Relaxed structures: I4/mcm CsN3(100) on P63/mmc MoS2(0001)

2 cells of CsN3(100) on 12 of MoS2(0001), with [010] along [11-20]; the film is strained by +3.4% and −2.3% in the plane and +0.7% along its normal. The learned potential PET-MAD placed the film on the substrate, for up to three pairs of terminations. DFT then relaxed up to 6 Å on each side of the interface, with the rest of the substrate held and the rest of the film rigid, and the same atoms of each slab alone.

The interface (24 Cs, 48 Mo, 72 N and 96 S atoms), relaxed in r2SCAN+rVV10:
240
Lattice="-6.3495 0 0 0 -16.4966 0 0 0 56" pbc="T T F"
S -4.763 -15.579 6.978
S -1.589 -15.579 6.978
S -3.176 -12.829 6.978
S -0.001 -12.829 6.978
S -4.763 -10.08 6.978
S -1.589 -10.08 6.978
S -3.176 -7.33 6.978
S -0.001 -7.33 6.978
S -4.763 -4.581 6.978
S -1.589 -4.581 6.978
S -3.176 -1.832 6.978
S -0.001 -1.832 6.978
Mo -3.177 -14.663 8.534
Mo -0.002 -14.663 8.534
Mo -4.764 -11.914 8.534
Mo -1.59 -11.914 8.534
Mo -3.177 -9.164 8.534
Mo -0.002 -9.164 8.534
Mo -4.764 -6.415 8.534
Mo -1.59 -6.415 8.534
Mo -3.177 -3.666 8.534
Mo -0.002 -3.666 8.534
Mo -4.764 -0.916 8.534
Mo -1.59 -0.916 8.534
S -4.764 -15.578 10.089
S -1.589 -15.578 10.089
S -3.177 -12.829 10.089
S -0.002 -12.829 10.089
S -4.764 -10.079 10.089
S -1.589 -10.079 10.089
S -3.177 -7.33 10.089
S -0.002 -7.33 10.089
S -4.764 -4.58 10.089
S -1.589 -4.58 10.089
S -3.177 -1.831 10.089
S -0.002 -1.831 10.089
S -3.175 -14.664 13.139
S 0 -14.664 13.139
S -4.762 -11.914 13.139
S -1.587 -11.914 13.139
S -3.175 -9.165 13.139
S 0 -9.165 13.139
S -4.762 -6.415 13.139
S -1.587 -6.415 13.139
S -3.175 -3.666 13.139
S 0 -3.666 13.139
S -4.762 -0.916 13.139
S -1.587 -0.916 13.139
Mo -4.762 -15.58 14.695
Mo -1.587 -15.58 14.695
Mo -3.175 -12.831 14.695
Mo 0 -12.831 14.695
Mo -4.762 -10.081 14.695
Mo -1.587 -10.081 14.695
Mo -3.175 -7.332 14.695
Mo 0 -7.332 14.695
Mo -4.762 -4.582 14.695
Mo -1.587 -4.582 14.695
Mo -3.175 -1.833 14.695
Mo 0 -1.833 14.695
S -3.175 -14.664 16.25
S 0 -14.664 16.25
S -4.762 -11.914 16.25
S -1.587 -11.914 16.25
S -3.175 -9.165 16.25
S 0 -9.165 16.25
S -4.762 -6.415 16.25
S -1.587 -6.415 16.25
S -3.175 -3.666 16.25
S 0 -3.666 16.25
S -4.762 -0.916 16.25
S -1.587 -0.916 16.25
S -4.762 -15.58 19.34
S -1.587 -15.58 19.34
S -3.175 -12.831 19.34
S 0 -12.831 19.34
S -4.762 -10.081 19.34
S -1.587 -10.081 19.34
S -3.175 -7.332 19.34
S 0 -7.332 19.34
S -4.762 -4.582 19.34
S -1.587 -4.582 19.34
S -3.175 -1.833 19.34
S 0 -1.833 19.34
Mo -3.175 -14.664 20.896
Mo 0 -14.664 20.896
Mo -4.762 -11.914 20.896
Mo -1.587 -11.914 20.896
Mo -3.175 -9.165 20.896
Mo 0 -9.165 20.896
Mo -4.762 -6.415 20.896
Mo -1.587 -6.415 20.896
Mo -3.175 -3.666 20.896
Mo 0 -3.666 20.896
Mo -4.762 -0.916 20.896
Mo -1.587 -0.916 20.896
S -4.762 -15.58 22.452
S -1.587 -15.58 22.452
S -3.175 -12.831 22.452
S 0 -12.831 22.452
S -4.762 -10.081 22.452
S -1.587 -10.081 22.452
S -3.175 -7.332 22.452
S 0 -7.332 22.452
S -4.762 -4.582 22.452
S -1.587 -4.582 22.452
S -3.175 -1.833 22.452
S 0 -1.833 22.452
S -3.174 -14.668 25.531
S 0 -14.677 25.518
S -4.76 -11.913 25.502
S -1.6 -11.907 25.509
S -6.345 -9.156 25.518
S -3.175 -9.161 25.51
S -4.761 -6.401 25.523
S -1.576 -6.408 25.521
S -6.339 -3.658 25.536
S -3.172 -3.66 25.535
S -4.758 -0.918 25.537
S -1.578 -0.918 25.541
Mo -0.002 -12.828 27.046
Mo -4.763 -15.58 27.087
Mo -1.583 -15.574 27.088
Mo -3.184 -12.826 27.074
Mo -4.76 -10.086 27.067
Mo -1.588 -10.072 27.067
Mo -6.339 -7.326 27.081
Mo -3.172 -7.327 27.062
Mo -4.759 -4.581 27.094
Mo -1.578 -4.579 27.08
Mo -6.338 -1.834 27.101
Mo -3.172 -1.828 27.092
S -3.177 -14.656 28.642
S -6.347 -14.64 28.629
S -4.784 -11.92 28.614
S -1.584 -11.904 28.61
S -6.34 -9.166 28.625
S -3.179 -9.158 28.616
S -4.746 -6.42 28.638
S -1.587 -6.422 28.629
S -3.162 -3.665 28.637
S -1.578 -0.911 28.642
S -6.348 -3.672 28.655
S -4.754 -0.908 28.654
N -3.748 -11.046 31.24
N -4.707 -2.893 31.358
N -6.159 -16.101 31.506
N -6.126 -6.274 31.584
Cs -1.679 -13.298 31.921
N -4.725 -11.107 31.881
Cs -1.593 -9.023 31.942
N -5.314 -15.48 32.031
Cs -2.444 -4.933 31.999
N -5.223 -6.827 32.086
N -5.637 -2.879 32.069
Cs -2.521 -0.822 32.102
N -5.712 -11.17 32.53
N -4.456 -14.867 32.571
N -4.306 -7.37 32.601
N -0.223 -2.867 32.795
N -2.612 -11.239 34.117
N -1.313 -15.127 34.387
N -3.224 -2.939 34.401
N -1.235 -7.315 34.462
Cs -5.567 -4.967 35.041
Cs -5.13 -13.159 35.084
Cs -4.952 -9.092 35.101
Cs -5.513 -0.811 35.057
N -2.256 -11.184 35.241
N -1.949 -15.184 35.379
N -1.907 -7.16 35.416
N -2.57 -2.907 35.383
N -2.57 -15.248 36.375
N -1.932 -11.123 36.369
N -2.57 -7 36.375
N -1.932 -2.875 36.369
N -5.747 -15.248 37.376
N -5.098 -11.124 37.382
N -5.747 -7 37.376
N -5.098 -2.875 37.382
N -5.427 -15.247 38.51
Cs -2.231 -13.189 38.514
N -5.421 -11.12 38.514
Cs -2.232 -9.063 38.514
N -5.427 -6.999 38.51
Cs -2.231 -4.941 38.514
N -5.421 -2.871 38.514
Cs -2.232 -0.815 38.514
N -5.106 -15.247 39.641
N -5.745 -11.124 39.647
N -5.106 -6.999 39.641
N -5.745 -2.876 39.647
N -2.573 -11.124 40.648
N -2.573 -2.876 40.648
N -1.923 -15.248 40.654
N -1.923 -7 40.654
N -2.246 -15.244 41.786
Cs -5.407 -13.187 41.786
N -2.253 -11.123 41.782
Cs -5.406 -9.065 41.785
N -2.246 -6.995 41.786
Cs -5.407 -4.939 41.786
N -2.253 -2.874 41.782
Cs -5.406 -0.817 41.785
N -2.57 -15.248 42.919
N -1.932 -11.123 42.913
N -2.57 -7 42.919
N -1.932 -2.875 42.913
N -5.747 -15.248 43.92
N -5.098 -11.124 43.926
N -5.747 -7 43.92
N -5.098 -2.875 43.926
N -5.181 -15.25 44.948
N -5.181 -7.002 44.948
N -5.669 -11.124 44.952
N -5.669 -2.875 44.952
Cs -2.264 -13.181 45.171
Cs -2.259 -9.067 45.17
Cs -2.264 -4.933 45.171
Cs -2.259 -0.819 45.17
N -4.601 -15.252 45.974
N -6.255 -11.124 45.975
N -4.601 -7.004 45.974
N -6.255 -2.876 45.975
N -1.342 -15.246 47.517
N -3.154 -11.115 47.529
N -1.342 -6.997 47.517
N -3.154 -2.866 47.529
N -2.26 -15.259 48.264
Cs -5.418 -13.195 48.333
N -2.242 -11.133 48.283
Cs -5.442 -9.07 48.345
N -2.26 -7.011 48.264
Cs -5.418 -4.947 48.333
N -2.242 -2.885 48.283
Cs -5.442 -0.822 48.345
N -3.163 -15.273 49.005
N -1.344 -11.15 49.03
N -3.163 -7.024 49.005
N -1.344 -2.902 49.03

The strained slab of I4/mcm CsN3(100) alone (24 Cs and 72 N atoms), relaxed in r2SCAN+rVV10:
96
Lattice="-6.3495 0 0 0 -16.4966 0 0 0 32" pbc="T T F"
N -6.336 -15.262 7.119
N -4.492 -11.143 7.102
N -6.339 -7.016 7.118
N -4.491 -2.89 7.102
Cs -2.239 -13.199 7.835
N -5.395 -11.138 7.846
Cs -2.245 -9.074 7.83
Cs -2.239 -4.95 7.834
N -5.393 -2.888 7.846
Cs -2.242 -0.825 7.83
N -5.431 -15.261 7.861
N -5.434 -7.014 7.859
N -4.513 -15.26 8.613
N -6.311 -11.133 8.6
N -4.515 -7.011 8.61
N -6.309 -2.886 8.601
N -1.416 -15.259 10.174
N -3.078 -11.132 10.154
N -1.417 -7.009 10.173
N -3.076 -2.883 10.153
Cs -5.418 -13.197 10.952
Cs -5.423 -9.074 10.952
Cs -5.414 -4.95 10.952
Cs -5.42 -0.825 10.952
N -2.006 -15.26 11.197
N -2.5 -11.134 11.184
N -2.006 -7.01 11.197
N -2.499 -2.885 11.184
N -2.579 -15.26 12.224
N -1.94 -11.135 12.217
N -2.579 -7.012 12.224
N -1.94 -2.887 12.217
N -5.756 -15.26 13.224
N -5.106 -11.136 13.23
N -5.756 -7.012 13.224
N -5.106 -2.887 13.23
N -5.435 -15.259 14.359
Cs -2.24 -13.201 14.362
N -5.429 -11.132 14.362
Cs -2.24 -9.075 14.362
N -5.435 -7.011 14.359
Cs -2.24 -4.953 14.362
N -5.429 -2.883 14.362
Cs -2.24 -0.826 14.362
N -5.114 -15.259 15.489
N -5.753 -11.136 15.495
N -5.114 -7.011 15.489
N -5.753 -2.887 15.495
N -1.932 -15.26 16.502
N -2.581 -11.136 16.496
N -1.932 -7.011 16.502
N -2.581 -2.888 16.496
N -2.254 -15.256 17.634
Cs -5.415 -13.199 17.634
N -2.261 -11.135 17.631
Cs -5.414 -9.077 17.634
N -2.254 -7.007 17.634
Cs -5.415 -4.951 17.634
N -2.261 -2.886 17.631
Cs -5.414 -0.829 17.634
N -2.579 -15.26 18.767
N -1.94 -11.135 18.761
N -2.579 -7.012 18.767
N -1.94 -2.887 18.761
N -5.756 -15.26 19.768
N -5.106 -11.136 19.774
N -5.756 -7.012 19.768
N -5.106 -2.887 19.774
N -5.189 -15.262 20.797
N -5.678 -11.136 20.8
N -5.189 -7.014 20.797
N -5.678 -2.887 20.8
Cs -2.272 -13.193 21.02
Cs -2.267 -9.079 21.019
Cs -2.272 -4.945 21.02
Cs -2.267 -0.831 21.019
N -4.609 -15.264 21.822
N -6.264 -11.136 21.823
N -4.609 -7.016 21.822
N -6.264 -2.888 21.823
N -1.35 -15.258 23.366
N -3.162 -11.127 23.377
N -1.35 -7.009 23.366
N -3.162 -2.878 23.377
N -2.268 -15.271 24.113
N -2.251 -11.145 24.132
N -2.268 -7.023 24.113
N -2.251 -2.897 24.132
Cs -5.427 -13.207 24.182
Cs -5.45 -9.082 24.193
Cs -5.427 -4.958 24.182
Cs -5.45 -0.834 24.193
N -3.172 -15.285 24.853
N -1.352 -11.162 24.878
N -3.172 -7.036 24.853
N -1.352 -2.914 24.878
